Relaxed crystal structures

MgNi4O5(O2)2 (P2/c), relaxed in r2SCAN+U:
{"group": "P2/c", "cell": {"a": 7.898, "b": 5.373, "c": 11.303, "beta": 132.33}, "sites": [["Mg", "2e", 0, 0.2253, 0.25], ["Ni", "4g", 0.2081, 0.4841, 0.0436], ["Ni", "4g", 0.359, 0.3994, 0.8445], ["O", "2f", 0.5, 0.5448, 0.25], ["O", "4g", 0.0912, 0.4302, 0.1424], ["O", "4g", 0.1883, 0.1373, 0.967], ["O", "4g", 0.222, 0.115, 0.8675], ["O", "4g", 0.3117, 0.3754, 0.4544]]}

MgNiGe2O6 (C2/c), relaxed in r2SCAN+U:
{"group": "C2/c", "cell": {"a": 9.601, "b": 8.891, "c": 5.153, "beta": 100.7}, "sites": [["Mg", "4e", 0, 0.2328, 0.25], ["Ni", "4e", 0, 0.5913, 0.25], ["Ge", "8f", 0.199, 0.0947, 0.7936], ["O", "8f", 0.1162, 0.4095, 0.1306], ["O", "8f", 0.1173, 0.2439, 0.6186], ["O", "8f", 0.1383, 0.0704, 0.1017]]}

MgNiGe2O6 (R3), relaxed in r2SCAN+U:
{"group": "R3", "cell": {"a": 4.932, "c": 13.756}, "sites": [["Mg", "3a", 0, 0, 0.359], ["Ni", "3a", 0, 0, 0.6462], ["Ge", "3a", 0, 0, 0.1553], ["Ge", "3a", 0, 0, 0.8484], ["O", "9b", 0.3154, 0.0234, 0.2456], ["O", "9b", 0.6845, 0.9768, 0.7581]]}

MgNi4O8 (R-3m), relaxed in r2SCANh:
{"group": "R-3m", "cell": {"a": 5.619, "c": 14.638}, "sites": [["Mg", "3a", 0, 0, 0], ["Ni", "3b", 0, 0, 0.5], ["Ni", "9d", 0.5, 0, 0.5], ["O", "6c", 0, 0, 0.2308], ["O", "18h", 0.1539, 0.8461, 0.0986]]}

NiAsO3 (P1), relaxed in r2SCAN+U:
{"group": "P1", "cell": {"a": 4.609, "b": 5.269, "c": 5.251, "alpha": 100.73, "beta": 96.08, "gamma": 103.76}, "sites": [["Ni", "1a", 0, 0, 0], ["Ni", "1a", 0.0898, 0.3214, 0.5608], ["As", "1a", 0.4008, 0.868, 0.562], ["As", "1a", 0.6367, 0.4897, 0.1022], ["O", "1a", 0.1748, 0.7313, 0.7636], ["O", "1a", 0.2086, 1.0015, 0.3584], ["O", "1a", 0.3166, 0.2761, 0.8984], ["O", "1a", 0.446, 0.562, 0.3995], ["O", "1a", 0.7516, 0.0569, 0.6884], ["O", "1a", 0.8124, 0.2702, 0.2226]]}

MgNiAs2O6 (P1), relaxed in r2SCAN+U:
{"group": "P1", "cell": {"a": 4.637, "b": 5.316, "c": 5.269, "alpha": 100.8, "beta": 96.99, "gamma": 103.08}, "sites": [["Mg", "1a", 0, 0, 0], ["Ni", "1a", 0.0761, 0.3099, 0.5591], ["As", "1a", 0.3856, 0.8523, 0.5586], ["As", "1a", 0.6221, 0.4789, 0.1023], ["O", "1a", 0.1629, 0.7217, 0.7589], ["O", "1a", 0.1922, -0.0135, 0.3554], ["O", "1a", 0.3074, 0.2676, 0.8947], ["O", "1a", 0.4262, 0.5476, 0.395], ["O", "1a", 0.7338, 0.037, 0.6844], ["O", "1a", 0.7981, 0.2596, 0.2201]]}
